Relaxed crystal structures

Mn2FeZnN (P4/mmm), relaxed in r2SCAN:
{"group": "P4/mmm", "cell": {"a": 3.986, "c": 3.727}, "sites": [["Mn", "2e", 0, 0.5, 0.5], ["Fe", "1a", 0, 0, 0], ["Zn", "1c", 0.5, 0.5, 0], ["N", "1b", 0, 0, 0.5]]}

Mn6FeZnN2 (P4/mmm), relaxed in r2SCAN:
{"group": "P4/mmm", "cell": {"a": 3.957, "c": 7.758}, "sites": [["Mn", "1a", 0, 0, 0], ["Mn", "1d", 0.5, 0.5, 0.5], ["Mn", "4i", 0, 0.5, 0.2571], ["Fe", "1b", 0, 0, 0.5], ["Zn", "1c", 0.5, 0.5, 0], ["N", "2g", 0, 0, 0.2531]]}

Mn6ZnGaN2 (Fm-3m), relaxed in r2SCAN:
{"group": "Fm-3m", "cell": {"a": 7.866}, "sites": [["Mn", "24d", 0, 0.25, 0.25], ["Zn", "4a", 0, 0, 0], ["Ga", "4b", 0.5, 0.5, 0.5], ["N", "8c", 0.25, 0.25, 0.25]]}

Mn6ZnGaN2 (P4/mmm), relaxed in r2SCAN:
{"group": "P4/mmm", "cell": {"a": 4.008, "c": 7.787}, "sites": [["Mn", "1a", 0, 0, 0], ["Mn", "1b", 0, 0, 0.5], ["Ga", "1c", 0.5, 0.5, 0], ["Mn", "4i", 0, 0.5, 0.2488], ["Zn", "1d", 0.5, 0.5, 0.5], ["N", "2g", 0, 0, 0.2508]]}
